Relaxed point defects in Hg2MoSeO6 (Pbcm)

Each is one defect in a periodic cell, named by the atoms that it adds and removes. Nearby atoms may have rearranged, and its site needn't be the most stable one. Unless it was free, the lattice is the bulk crystal's, which may come from another functional.

One interstitial C atom (CHg16Mo8O48Se8, charge +1, atomic moments summing to 0.9 μB), loosely relaxed in r2SCAN:
81
Lattice="-6.5494 0 7.1835 6.5494 0 7.1835 0 13.422 0" pbc="T T T"
O -0.012 4.666 0.346
Hg 0.317 0.185 1.767
Hg -0.167 7.081 1.998
O 1.921 6.402 2.185
Se 2.186 4.878 3.042
O -0.575 4.768 3.256
O 0.443 11.37 3.252
Mo -1.471 3.328 3.533
Mo 1.528 10.08 3.613
O -2.954 1.671 3.846
O -0.241 2.224 3.985
O 3.17 2.384 4.019
O -3.489 8.65 4.031
O 0.464 8.813 4.029
O 3.229 8.707 4.071
Se -4.052 1.819 5.149
O -4.606 0.196 5.205
O -2.223 3.84 5.229
Hg -3.878 5.699 5.168
O -1.953 7.014 5.23
O 1.953 0.443 5.348
Se -2.383 8.669 5.348
Hg -0.16 13.13 5.328
Se 2.265 2.133 5.427
O 4.65 7.058 5.431
O -4.559 10.655 5.405
O 2.007 10.722 5.41
Hg 3.874 12.416 5.416
Hg 2.499 6.038 5.498
Se 4.219 8.737 5.46
Hg -2.594 12.273 5.452
Hg -0.016 6.28 6.152
O -2.939 1.67 6.486
O 3.536 2.062 6.641
O -3.391 8.597 6.739
O 3.055 8.575 6.719
O -6.154 8.777 6.802
O 0.278 8.959 6.81
O -0.192 2.822 6.918
O -6.276 2.577 6.963
Mo -1.809 3.301 7.11
Mo 4.925 3.489 7.108
Mo -5.043 10.024 7.203
Mo 1.475 10.116 7.199
C -5.669 3.703 7.283
O -4.445 3.88 7.328
O -1.758 4.973 7.523
O 3.571 4.839 7.634
O -6.098 11.333 7.564
O 3.324 11.298 7.645
O -3.291 11.361 7.631
O 0.515 11.483 7.579
Se 2.231 4.681 8.818
Hg 0.238 0.342 8.884
Hg 2.764 0.717 8.901
O -2.092 2.577 8.865
O 4.844 2.77 8.856
Hg 3.909 7.752 8.947
O 4.765 13.01 8.928
O -1.831 13.065 8.94
Hg -3.815 1.01 8.985
O 1.954 6.359 9.02
Hg -2.701 7.571 8.998
O -4.628 9.439 8.997
O 1.866 9.455 8.989
Se 4.371 11.311 8.996
Se -2.229 11.385 8.982
Hg -0.151 7.149 9.104
O -2.637 4.845 10.146
O -0.064 4.277 10.155
O 3.132 4.38 10.205
O -3.31 11.43 10.306
O 3.292 11.381 10.314
O 0.523 11.487 10.425
Mo -1.388 3.301 10.605
Mo 1.48 10.105 10.789
O -0.639 1.782 10.985
O 0.281 8.928 11.163
O -1.538 3.871 12.515
Hg 0.251 6.536 12.533
Hg -0.193 13.092 12.536

One interstitial C atom (CHg16Mo8O48Se8, charge +3, atomic moments summing to 0.7 μB), loosely relaxed in r2SCAN:
81
Lattice="-6.5494 0 7.1835 6.5494 0 7.1835 0 13.422 0" pbc="T T T"
O -0.25 4.656 0.322
Hg 0.316 0.162 1.761
Hg -0.269 7.054 1.862
O 1.832 6.375 2.11
Se 2.094 4.803 2.761
O -0.607 4.739 3.167
O 0.395 11.31 3.242
Mo -1.459 3.307 3.578
Mo 1.528 10.073 3.618
O -2.966 1.76 3.934
O -0.184 2.222 3.928
O 3.194 2.242 3.941
O 0.52 8.759 4.043
O -3.375 8.686 4.088
O 3.33 8.819 4.051
O -4.591 0.278 5.327
O 1.922 0.363 5.25
Se -4.046 1.901 5.267
Se 2.187 2.025 5.255
O -2.06 3.868 5.293
Hg -3.793 5.731 5.33
O -1.86 7.023 5.345
Hg -0.19 13.009 5.335
O 4.799 3.882 5.354
O 4.764 7.141 5.388
Se -2.293 8.71 5.411
Se 4.37 8.845 5.405
O -4.608 10.663 5.415
O 1.988 10.745 5.407
Hg 3.906 12.334 5.376
Hg -2.659 12.278 5.466
Hg 2.73 6.226 5.594
Hg 0.184 6.417 5.565
O -2.89 1.774 6.567
O 3.477 2.003 6.628
O -3.352 8.637 6.747
O 3.246 8.719 6.692
O -6.123 8.729 6.822
O 0.469 8.799 6.817
O -0.033 2.547 6.936
Mo -1.554 3.273 7.139
Mo 4.677 3.337 7.124
Mo -5.064 10.027 7.21
Mo 1.535 10.087 7.199
C -5.914 3.719 7.26
O -4.682 3.839 7.333
O -1.252 4.919 7.506
O 3.531 4.721 7.597
O -6.166 11.286 7.587
O 0.445 11.348 7.586
O -3.359 11.396 7.629
O 3.266 11.397 7.669
Hg -3.82 0.986 8.842
Hg 0.219 0.238 8.888
O -2.025 2.711 8.905
O 4.724 2.726 8.875
Se 2.17 4.677 8.946
O 1.871 6.33 8.916
O -1.859 13.08 8.895
Hg -0.253 7.124 9.006
Hg -2.752 7.705 9.012
Hg 3.855 7.869 9.024
O -4.596 9.431 9.003
O 1.977 9.431 9
Se 4.327 11.327 9.014
Se -2.291 11.401 8.975
O 4.76 13.014 9.003
Hg 2.72 0.633 9.113
O -0.128 4.423 10.28
O 3.157 4.488 10.265
O -2.796 4.933 10.267
O 3.24 11.422 10.333
O -3.378 11.507 10.288
O 0.454 11.384 10.416
Mo -1.396 3.344 10.671
Mo 1.498 10.079 10.798
O -0.55 1.91 11.062
O 0.383 8.818 11.151
Hg 0.326 6.535 12.551
Hg -0.174 13.099 12.563
O 0.019 2.588 14.102

One interstitial C atom (CHg16Mo8O48Se8, charge +4), loosely relaxed in HSE06:
81
Lattice="-6.5494 0 7.1835 6.5494 0 7.1835 0 13.422 0" pbc="T T T"
O -0.32 4.694 0.423
Hg 0.304 0.049 1.759
Hg -0.437 7.05 1.849
O 1.704 6.505 2.015
O 0.726 11.384 3.139
O -0.438 4.681 3.28
Mo -1.414 3.327 3.581
Mo 1.512 9.952 3.606
O 0.242 8.895 3.897
O -3.584 8.549 4
O -2.981 1.911 4.095
O -0.268 2.205 4.085
O 3.244 2.201 4.056
O 3.109 8.664 4.1
Hg -4.076 5.878 4.838
Hg -2.534 12.529 5.007
Hg -0.006 12.936 5.182
Se -4.183 1.994 5.273
O -1.997 7.031 5.259
Se -2.473 8.666 5.305
O -4.692 10.489 5.344
O -4.518 0.314 5.358
O 2.029 0.331 5.425
O -2.009 3.99 5.408
O 4.81 3.99 5.374
Hg 0.111 6.469 5.367
O 1.887 10.613 5.387
Se 2.352 2.019 5.48
O 4.548 7.075 5.523
Se 4.106 8.726 5.484
Hg 2.576 5.844 5.643
Hg 3.967 12.499 5.687
O 3.601 1.958 6.644
O -3.239 2.141 6.713
O -3.512 8.562 6.653
O 2.952 8.616 6.732
O 0.162 8.947 6.802
Mo 5.242 3.4 7.142
O -0.396 1.794 7.154
Mo -2.086 3.819 7.224
Mo -5.058 9.925 7.169
Mo 1.386 10.048 7.171
O -0.604 4.517 7.55
O 3.399 4.659 7.602
O -2.92 11.116 7.569
O 3.23 11.285 7.649
O -5.802 11.391 7.577
O 0.487 11.446 7.585
O -3.344 5.051 7.691
C -0.935 0.997 7.815
O -1.467 0.201 8.469
Hg 2.993 1.228 8.777
O -2.264 2.903 8.899
Se 2.292 4.581 8.891
O 1.781 6.219 8.897
Hg 3.652 7.673 8.879
Se -2.008 10.907 8.898
Hg -4.099 1.394 9.049
O 4.796 2.733 8.971
Hg -0.31 6.895 8.966
Hg -2.74 7.773 8.99
O -4.53 9.376 8.977
O 1.76 9.383 8.977
Se 4.282 11.214 8.985
O 4.789 12.841 8.978
Se -4.41 4.897 9.224
Hg 1.227 13.032 9.513
O -0.475 4.588 10.243
O -2.9 11.235 10.211
O 3.324 4.629 10.256
O 3.19 11.288 10.309
O -3.245 4.919 10.397
O 0.346 11.271 10.408
Mo -1.536 3.382 10.77
Mo 1.373 9.891 10.799
O -0.519 2.06 10.934
O 0.191 8.75 11.147
Hg 0.073 6.444 12.639
Hg -0.094 13.099 12.661
O -0.185 2.202 13.954
O 0.196 8.882 14.111

One interstitial C atom (CHg16Mo8O48Se8, charge +3, atomic moments summing to 0.7 μB), loosely relaxed in HSE06:
81
Lattice="-6.5494 0 7.1835 6.5494 0 7.1835 0 13.422 0" pbc="T T T"
Hg 0.325 0.16 1.759
Hg -0.265 7.065 1.851
O 1.823 6.371 2.093
Se 2.059 4.807 2.739
O -0.678 4.731 3.158
O 0.444 11.285 3.242
Mo -1.511 3.314 3.566
Mo 1.574 10.077 3.622
O -2.99 1.752 3.937
O -0.242 2.251 3.899
O 3.181 2.218 3.964
O 0.573 8.782 4.034
O -3.351 8.674 4.101
O 3.364 8.826 4.075
O -4.596 0.279 5.338
O 1.914 0.375 5.291
Se -4.054 1.888 5.267
Se 2.188 2.025 5.281
O -2.104 3.855 5.279
Hg -3.792 5.749 5.276
O -1.853 7.02 5.346
Hg -0.189 12.999 5.341
O 4.765 3.854 5.366
O 4.782 7.165 5.418
Se -2.277 8.695 5.413
Se 4.387 8.852 5.422
O -4.552 10.65 5.421
O 2.015 10.738 5.413
Hg 3.903 12.337 5.383
Hg 0.197 6.429 5.536
Hg -2.655 12.271 5.465
Hg 2.74 6.267 5.577
O -2.923 1.782 6.569
O 3.436 2.023 6.632
O 3.279 8.739 6.703
O -3.307 8.639 6.751
O -6.058 8.742 6.837
O 0.513 8.822 6.828
O -0.091 2.58 6.928
Mo -1.603 3.277 7.126
Mo 4.648 3.347 7.116
C -5.968 3.708 7.24
Mo -5.008 10.021 7.217
Mo 1.567 10.091 7.206
O -4.751 3.829 7.291
O 6.246 4.642 7.498
O -1.311 4.903 7.481
O 3.501 4.722 7.588
O -6.107 11.256 7.579
O 0.483 11.329 7.592
O -3.317 11.395 7.643
O 3.284 11.406 7.678
O 4.683 2.74 8.844
Hg 0.229 0.223 8.896
Hg -3.81 0.955 8.862
O -2.065 2.73 8.902
Se 2.161 4.683 8.901
O 1.876 6.326 8.91
O -1.848 13.075 8.909
Hg -0.248 7.127 9.01
Hg -2.749 7.704 9.03
Hg 3.864 7.894 9.032
O -4.543 9.441 9.008
O 2.012 9.446 9.007
Se 4.341 11.331 9.007
Se -2.27 11.407 8.985
O 4.775 13.003 9.003
Hg 2.734 0.612 9.132
O 3.106 4.456 10.232
O -0.208 4.406 10.269
O -2.861 4.927 10.33
O 3.282 11.41 10.332
O -3.341 11.505 10.294
O 0.509 11.365 10.438
Mo -1.445 3.326 10.656
Mo 1.544 10.076 10.807
O -0.574 1.935 11.05
O 0.43 8.845 11.157
Hg 0.333 6.544 12.557
Hg -0.171 13.085 12.557
O -0.047 2.585 14.092

One interstitial C atom (CHg16Mo8O48Se8, charge +2, atomic moments summing to 1.7 μB), loosely relaxed in HSE06:
81
Lattice="-6.5494 0 7.1835 6.5494 0 7.1835 0 13.422 0" pbc="T T T"
O -0.109 4.624 0.354
Hg 0.312 0.164 1.78
Hg -0.277 7.121 1.88
O 1.804 6.411 2.144
Se 2.021 4.844 2.798
O -0.724 4.77 3.21
O 0.417 11.256 3.221
Mo -1.543 3.315 3.516
Mo 1.575 10.087 3.63
O -2.98 1.689 3.896
O -0.275 2.287 3.936
O 3.195 2.268 4.018
O 0.603 8.756 4.009
O -3.416 8.614 4.083
O 3.39 8.868 4.1
Se -4.06 1.825 5.207
Hg -3.836 5.646 5.17
O -4.609 0.215 5.259
O -2.221 3.839 5.253
O -1.874 6.99 5.299
Hg -0.173 13.099 5.344
O 1.918 0.43 5.361
Se 2.273 2.094 5.421
O 4.872 3.849 5.376
Se -2.306 8.656 5.369
O -4.507 10.634 5.416
O 1.958 10.74 5.419
Hg -2.611 12.272 5.434
Hg 3.858 12.479 5.423
Hg 0.178 6.413 5.527
O 4.775 7.186 5.479
Se 4.374 8.87 5.47
Hg 2.728 6.257 5.667
O -2.955 1.703 6.527
O 3.489 1.996 6.648
O -3.29 8.623 6.742
O 3.234 8.748 6.727
O 0.461 8.828 6.814
O -0.205 2.629 6.911
O -6.029 8.748 6.856
Mo -1.732 3.29 7.093
Mo 4.866 3.438 7.117
C -5.766 3.679 7.249
Mo -4.963 10.023 7.219
Mo 1.514 10.093 7.207
O -4.554 3.854 7.292
O -1.473 4.914 7.483
O 3.456 4.753 7.617
O -6.05 11.273 7.564
O 0.428 11.326 7.604
O -3.263 11.39 7.646
O 3.228 11.42 7.676
Se 2.165 4.628 8.805
Hg 0.264 0.245 8.875
Hg -3.82 0.968 8.948
O -2.156 2.712 8.895
O 4.765 2.731 8.851
O 1.847 6.295 8.897
Hg 2.769 0.711 8.968
Hg -0.253 7.042 9.022
Hg 3.794 7.769 9.022
O -4.505 9.449 9.011
O 1.952 9.446 9.006
Se 4.329 11.321 8.968
Se -2.262 11.422 9.023
O 4.769 12.989 8.964
O -1.827 13.084 8.962
Hg -2.734 7.699 9.056
O -0.298 4.393 10.223
O 3.056 4.372 10.191
O 3.325 11.345 10.33
O -3.371 11.534 10.303
O -2.9 4.946 10.39
O 0.553 11.413 10.453
Mo -1.494 3.277 10.63
Mo 1.539 10.08 10.804
O -0.57 1.912 10.997
O 0.381 8.898 11.181
Hg 0.347 6.584 12.527
Hg -0.179 13.053 12.54
O 0.175 2.559 14.1

One interstitial C atom (CHg16Mo8O48Se8, charge +1, atomic moments summing to 0.9 μB), loosely relaxed in HSE06:
81
Lattice="-6.5494 0 7.1835 6.5494 0 7.1835 0 13.422 0" pbc="T T T"
O -0.06 4.656 0.354
Hg 0.332 0.184 1.778
Hg -0.155 7.083 2.002
O 1.926 6.41 2.21
Se 2.187 4.904 3.079
O -0.624 4.759 3.265
O 0.484 11.349 3.256
Mo -1.513 3.339 3.532
Mo 1.563 10.082 3.61
O -2.985 1.684 3.85
O -0.298 2.253 3.978
O 3.15 2.378 4.044
O -3.464 8.646 4.037
O 0.506 8.834 4.019
O 3.259 8.712 4.069
Hg -3.893 5.693 5.131
O -4.622 0.222 5.21
Se -4.064 1.829 5.152
O -2.262 3.839 5.223
O -1.973 7.003 5.251
Hg -0.164 13.124 5.337
O 1.941 0.449 5.378
O 4.649 7.06 5.435
Se -2.384 8.65 5.355
O -4.524 10.64 5.402
O 2.04 10.71 5.406
Hg -2.608 12.283 5.439
Hg 3.87 12.408 5.413
Se 2.269 2.121 5.453
Hg 2.483 6.06 5.518
Se 4.23 8.728 5.454
Hg -0.034 6.297 6.135
O -2.965 1.689 6.478
O 3.508 2.049 6.661
O -3.37 8.604 6.741
O 3.086 8.59 6.712
O -6.109 8.796 6.811
O 0.331 8.979 6.807
O -0.231 2.843 6.903
O -6.322 2.588 6.966
Mo -1.832 3.297 7.105
Mo 4.901 3.487 7.11
Mo -5.01 10.027 7.204
Mo 1.516 10.117 7.199
C -5.705 3.703 7.289
O -4.494 3.882 7.335
O -1.781 4.948 7.504
O 3.533 4.838 7.61
O -6.056 11.316 7.555
O 3.348 11.302 7.65
O -3.265 11.364 7.626
O 0.556 11.46 7.572
O 4.814 2.787 8.845
Se 2.233 4.699 8.793
Hg 0.246 0.319 8.893
Hg 2.781 0.716 8.918
O -2.111 2.58 8.859
O 4.78 13.003 8.929
O -1.823 13.06 8.937
Hg -3.809 1.009 9.003
O 1.961 6.362 9.006
Hg -2.698 7.564 9.004
Hg 3.921 7.752 8.953
O -4.592 9.457 8.995
O 1.903 9.466 8.988
Se 4.382 11.322 8.992
Se -2.225 11.396 8.975
Hg -0.148 7.149 9.075
O -0.11 4.24 10.163
O 3.109 4.379 10.178
O -2.648 4.831 10.152
O -3.288 11.434 10.294
O 3.322 11.371 10.308
O 0.563 11.456 10.435
Mo -1.424 3.284 10.599
Mo 1.518 10.095 10.787
O -0.677 1.79 10.976
O 0.331 8.936 11.156
O -1.573 3.842 12.531
Hg 0.24 6.532 12.53
Hg -0.196 13.078 12.517

One interstitial C atom (CHg16Mo8O48Se8), loosely relaxed in HSE06:
81
Lattice="-6.5494 0 7.1835 6.5494 0 7.1835 0 13.422 0" pbc="T T T"
Hg -0.409 6.845 1.389
Hg 0.322 0.264 1.822
O 0.394 11.289 3.238
O -0.524 4.717 3.27
Mo 1.784 10.384 3.509
Mo -1.511 3.396 3.641
O -0.024 7.901 3.815
C 0.604 8.861 3.879
O -0.363 2.205 4.009
O -3.337 8.532 4.048
O 3.1 8.721 4.001
O -3.135 1.965 4.111
O 3.325 2.054 4.112
O 4.652 7.086 5.249
Se 4.243 8.756 5.28
O -4.558 10.64 5.31
Hg -2.713 12.431 5.315
O -4.688 0.365 5.356
O 1.826 0.438 5.425
Se -4.246 2.018 5.392
O 4.596 3.972 5.448
Hg 2.721 5.784 5.436
Se -2.321 8.607 5.397
O 2.195 10.905 5.435
Hg -0.281 13.243 5.388
Se 2.274 2.082 5.451
O -1.966 3.953 5.455
Hg -3.878 5.709 5.472
Hg 3.86 12.483 5.487
O -1.911 6.945 5.588
Hg 0.189 6.14 5.735
O 3.261 8.753 6.643
O 0.542 8.964 6.627
O -3.404 8.689 6.694
O -3.242 1.98 6.758
O 3.34 2.006 6.772
O 6.08 2.044 6.853
O -0.487 2.063 6.893
Mo -5.053 10.09 7.142
Mo 1.597 10.188 7.124
Mo -1.574 3.314 7.248
Mo 5.031 3.321 7.23
O -6.044 11.432 7.49
O 0.509 11.427 7.533
O -3.282 11.541 7.546
O 6.157 4.543 7.59
O -0.503 4.576 7.648
O -3.265 4.691 7.68
O 3.359 4.72 7.732
O 3.295 11.479 7.722
O -4.505 9.545 8.83
Se -2.166 11.474 8.803
O -4.782 6.353 8.927
Hg -2.817 7.702 8.89
Hg 3.725 7.669 8.893
O 1.992 9.468 8.913
O -1.742 13.13 8.86
Hg 0.364 0.288 8.976
Hg -3.759 0.996 9.049
O -2.028 2.745 9.044
O 4.614 2.743 9.037
Se -4.317 4.708 9.022
Se 2.253 4.66 9.021
O 1.772 6.31 9.016
Hg -0.338 6.989 9.02
Se 4.361 11.376 9.021
Hg 2.839 0.951 9.066
O 4.78 13.044 9.102
O -3.151 11.517 10.221
O -3.255 4.799 10.344
O 0.459 11.282 10.342
O -0.52 4.678 10.431
O 3.263 4.683 10.384
O 3.302 11.329 10.35
Mo 1.536 10.036 10.729
Mo -1.547 3.388 10.833
O 0.47 8.758 11.073
O -0.426 2.168 11.166
Hg 0.231 6.472 12.503
Hg -0.241 13.203 12.55
O 0.347 8.895 13.935

One interstitial Fe atom (FeHg16Mo8O48Se8, charge +2, atomic moments summing to 3.9 μB), loosely relaxed in r2SCAN:
81
Lattice="-6.5494 0 7.1835 6.5494 0 7.1835 0 13.422 0" pbc="T T T"
Hg 0.221 0.261 1.804
Hg -0.349 7.037 1.804
O -0.435 4.619 3.239
O 0.358 11.306 3.202
Mo -1.5 3.32 3.578
Mo 1.482 10.073 3.593
O -0.402 2.054 3.942
O 3.387 2.023 4.005
O 0.454 8.762 3.985
O 3.259 8.783 4.026
O -3.184 1.9 4.089
O -3.375 8.683 4.09
O 1.874 0.362 5.273
Hg -3.818 5.787 5.281
Hg 3.827 12.452 5.347
Hg -0.233 13.104 5.294
Se -4.268 1.991 5.387
Se 2.282 2.03 5.372
O -1.958 3.879 5.396
O 4.685 3.88 5.381
Hg 0.232 6.383 5.383
O -1.862 7.036 5.417
O 4.7 7.071 5.355
Se -2.266 8.731 5.38
Se 4.305 8.772 5.382
O -4.624 10.714 5.388
O 1.915 10.731 5.377
Hg -2.706 12.44 5.417
O -4.681 0.326 5.489
Hg 2.73 5.884 5.52
O 3.349 1.957 6.684
O -3.314 8.749 6.737
O 3.198 8.719 6.675
O -3.179 1.988 6.767
O 6.143 2.006 6.843
O -0.301 2.053 6.761
O -6.114 8.771 6.784
O 0.435 8.805 6.835
Mo -1.537 3.153 7.124
Mo 5.086 3.306 7.218
Mo -5.065 10.067 7.176
Mo 1.503 10.125 7.163
O -0.615 4.64 7.569
O 6.187 4.568 7.568
O 3.404 4.701 7.626
O -6.169 11.32 7.561
O 0.399 11.375 7.556
O 3.185 11.424 7.647
O -3.37 11.465 7.639
O -3.233 4.813 7.732
Se 2.291 4.706 8.94
O 1.902 6.38 8.945
Hg 0.293 0.209 8.967
Hg -3.832 0.836 8.997
Hg 2.743 0.922 8.971
O -1.894 2.673 8.971
O 4.599 2.677 8.981
Se -4.4 4.726 9.016
Fe -1.631 5.465 8.972
O -4.828 6.376 9.02
Hg -0.082 7.573 8.99
Hg 3.761 7.745 8.973
Hg -2.823 7.823 8.973
O -4.597 9.448 8.974
O 1.924 9.45 8.975
Se -2.306 11.4 8.976
Se 4.268 11.359 8.974
O 4.691 13.038 8.978
O -1.834 13.07 8.971
O -0.56 4.614 10.335
O 3.332 4.655 10.305
O -3.175 4.834 10.25
O 3.2 11.406 10.314
O -3.397 11.491 10.291
O 0.411 11.383 10.399
Mo 1.505 10.123 10.788
Mo -1.499 3.17 10.856
O 0.419 8.813 11.116
O -0.285 2.035 11.182
Hg 0.24 6.414 12.579
Hg -0.24 13.08 12.66

One interstitial Fe atom (FeHg16Mo8O48Se8, charge +4, atomic moments summing to 3.8 μB), loosely relaxed in r2SCAN:
81
Lattice="-6.5494 0 7.1835 6.5494 0 7.1835 0 13.422 0" pbc="T T T"
Hg 0.42 0.103 1.576
Hg -0.174 6.972 1.74
O -1.714 12.904 1.916
O 0.785 11.455 3.206
O -0.193 4.5 3.301
Mo 1.736 9.996 3.44
Mo -1.308 3.259 3.68
O 0.539 8.866 3.838
O -3.558 8.685 3.905
O -0.301 1.912 4.026
O 3.334 8.845 4.035
O -3.134 2.027 4.076
O 3.018 1.731 4.382
Hg -0.527 12.698 4.554
O -1.904 7.125 5.137
Hg -3.899 5.902 5.225
Se -2.391 8.794 5.156
Se -4.282 2.195 5.332
O -4.787 10.691 5.304
O 2.123 10.771 5.318
Hg 3.776 12.344 5.315
Hg 0.171 6.489 5.354
Hg -3 12.671 5.406
O -1.651 3.825 5.522
O 4.391 3.954 5.488
O 4.595 7.098 5.511
Se 4.236 8.777 5.505
Se 2.083 2.029 5.737
Hg 2.609 5.791 5.684
O 1.464 0.36 6.088
O -3.379 8.709 6.554
O 0.266 9.135 6.573
O -3.303 2.06 6.708
O 2.997 8.702 6.724
O 6.115 2.145 6.769
O -6.148 8.746 6.823
O -0.557 1.709 7.043
O 3.274 1.987 6.984
Mo -5.069 10.05 7.071
Mo 1.52 10.16 7.055
Fe -0.013 0.007 7.189
Mo -1.533 3.284 7.309
Mo 5.041 3.385 7.286
O 0.532 11.719 7.331
O -3.306 11.446 7.387
O 6.12 4.687 7.536
O -6.139 11.288 7.597
O -2.991 4.734 7.662
O 3.275 11.402 7.664
O -0.268 4.293 7.795
O 3.359 4.726 7.81
O -1.491 13.063 8.29
Hg -2.616 7.599 8.619
Se -2.102 11.384 8.618
O 1.659 9.6 8.844
Se -4.249 4.643 8.865
O -4.609 6.323 8.86
O -4.423 9.466 8.869
Hg 2.981 0.794 8.972
Hg -3.787 1.076 9.04
Hg -0.177 6.945 9.011
Se 4.253 11.251 9.038
O -2.131 2.652 9.055
O 4.757 2.736 9.057
Hg 3.878 7.545 9.092
Se 2.383 4.64 9.213
O 1.895 6.309 9.243
Hg 0.524 0.636 9.833
O -3.021 11.656 9.991
O -3.368 4.562 10.342
O 3.107 11.414 10.297
O 0.27 11.496 10.333
O -0.561 4.56 10.525
O 3.559 4.75 10.46
Mo 1.298 10.16 10.678
Mo -1.739 3.409 10.913
O 0.197 8.903 11.052
O -0.769 1.974 11.171
O 1.696 0.536 12.468
Hg 0.159 6.456 12.636
Hg -0.441 13.331 12.818

One interstitial Fe atom (FeHg16Mo8O48Se8, atomic moments summing to 2 μB), loosely relaxed in r2SCAN:
81
Lattice="-6.5494 0 7.1835 6.5494 0 7.1835 0 13.422 0" pbc="T T T"
Hg 0.285 0.184 1.793
Hg -0.32 7.027 1.796
O -0.401 4.688 3.234
O 0.34 11.281 3.223
Mo -1.443 3.363 3.589
Mo 1.489 10.056 3.588
O -3.108 1.847 3.982
O -0.324 2.128 4.031
O 0.479 8.738 3.997
O 3.284 8.782 4.003
O 3.399 1.938 4.141
O -3.331 8.735 4.085
O -4.712 0.358 5.347
Se -4.213 2.008 5.264
O -2.025 3.915 5.325
Hg 3.814 12.443 5.33
O 1.836 0.365 5.43
Hg -3.767 5.796 5.357
Hg 2.789 5.794 5.415
O -1.822 7.086 5.404
O 4.732 7.089 5.363
Se -2.231 8.765 5.392
Se 4.32 8.768 5.371
O -4.612 10.72 5.385
O 1.93 10.718 5.378
Hg -2.731 12.437 5.436
Hg -0.283 13.209 5.358
Se 2.332 2.016 5.511
O 4.532 3.917 5.452
Hg 0.273 6.319 5.455
O -3.152 1.932 6.639
O 3.215 8.733 6.675
O 3.43 1.859 6.799
O -6.075 8.746 6.766
O -3.274 8.776 6.756
O 0.453 8.781 6.836
O -0.283 2.165 6.996
Mo -1.612 3.217 7.155
Mo 5.105 3.36 7.188
Mo -5.059 10.057 7.18
Mo 1.515 10.103 7.163
O -0.702 4.871 7.299
O 6.161 4.675 7.542
O -6.203 11.291 7.534
O 3.332 4.643 7.65
O 0.4 11.346 7.551
O 3.194 11.435 7.635
O -3.418 11.499 7.647
O -3.34 4.675 7.689
Hg 0.271 0.221 8.976
Hg 2.743 0.886 8.983
Hg -3.871 1.073 8.983
O -2.157 2.577 8.983
O 4.724 2.725 8.983
Se -4.465 4.657 8.982
Se 2.27 4.696 8.981
Fe -1.381 5.145 8.986
O -4.8 6.357 8.978
O 1.91 6.388 8.977
Hg -0.11 7.476 8.989
Hg -2.792 7.585 8.968
Hg 3.778 7.725 8.972
O -4.621 9.458 8.973
O 1.956 9.458 8.974
Se 4.263 11.348 8.973
Se -2.339 11.415 8.979
O 4.724 13.012 8.973
O -1.848 13.059 8.976
O 3.328 4.641 10.314
O -3.317 4.691 10.26
O 3.187 11.441 10.306
O -3.429 11.507 10.302
O 0.396 11.345 10.401
O -0.681 4.859 10.664
Mo -1.602 3.212 10.807
Mo 1.517 10.108 10.789
O -0.274 2.157 10.965
O 0.457 8.782 11.114
Hg 0.276 6.323 12.51
Hg -0.283 13.204 12.597
O -0.34 2.111 13.933

One interstitial Fe atom (FeHg16Mo8O48Se8, charge +1, atomic moments summing to 3 μB), loosely relaxed in r2SCAN:
81
Lattice="-6.5494 0 7.1835 6.5494 0 7.1835 0 13.422 0" pbc="T T T"
O -0.361 4.614 0.401
Hg 0.193 0.308 1.794
Hg -0.337 7.025 1.806
O -0.393 4.635 3.196
O 0.367 11.297 3.207
Mo -1.475 3.356 3.571
Mo 1.495 10.063 3.595
O -0.391 2.069 3.941
O 3.324 2.035 4.024
O 0.476 8.746 3.979
O 3.28 8.799 4.029
O -3.167 1.877 4.073
O -3.361 8.703 4.078
O 1.844 0.345 5.304
Se -4.278 2 5.344
O -1.952 3.92 5.338
Hg -3.799 5.779 5.331
Hg -0.258 13.12 5.292
Se 2.266 2.011 5.423
O 4.636 3.922 5.43
Hg 2.743 5.802 5.434
O -1.853 7.044 5.411
O 4.695 7.058 5.355
Se -2.241 8.737 5.364
Se 4.3 8.751 5.405
O -4.609 10.734 5.391
O 1.916 10.723 5.382
Hg 3.807 12.449 5.375
Hg -2.731 12.461 5.408
O -4.709 0.336 5.462
Hg 0.227 6.305 5.466
O 3.372 1.902 6.698
O -3.226 2.013 6.747
O 3.172 8.696 6.684
O -3.277 8.785 6.73
O -0.317 2.011 6.786
O 6.149 2.046 6.839
O -6.076 8.765 6.78
O 0.41 8.808 6.811
Mo -1.557 3.126 7.098
Mo 5.088 3.355 7.198
Mo -5.044 10.064 7.185
Mo 1.487 10.108 7.164
O -0.633 4.689 7.488
O 3.369 4.677 7.634
O -6.157 11.314 7.561
O 0.395 11.368 7.559
O 3.188 11.406 7.638
O -3.227 4.783 7.717
O -3.362 11.486 7.651
Hg 0.314 0.239 8.971
Hg -3.836 0.814 8.99
Hg 2.754 0.981 8.973
O -1.819 2.747 8.981
O 4.604 2.702 8.978
Se -4.386 4.715 8.994
Se 2.278 4.7 8.959
Fe -1.5 5.419 8.975
O -4.817 6.374 8.991
O 1.893 6.376 8.957
Hg -0.107 7.567 9.043
Hg 3.761 7.702 8.967
Hg -2.817 7.756 8.961
O 1.892 9.439 8.974
O -4.582 9.455 8.975
Se -2.3 11.42 8.988
Se 4.268 11.363 8.964
O 4.685 13.041 8.965
O -1.823 13.092 8.985
O -3.188 4.808 10.24
O 3.339 4.663 10.307
O 3.192 11.408 10.298
O -3.395 11.507 10.298
O -0.6 4.665 10.443
O 0.414 11.389 10.406
Mo 1.515 10.138 10.802
Mo -1.539 3.128 10.852
O 0.434 8.827 11.139
O -0.315 1.997 11.174
Hg 0.224 6.325 12.52
Hg -0.266 13.112 12.661
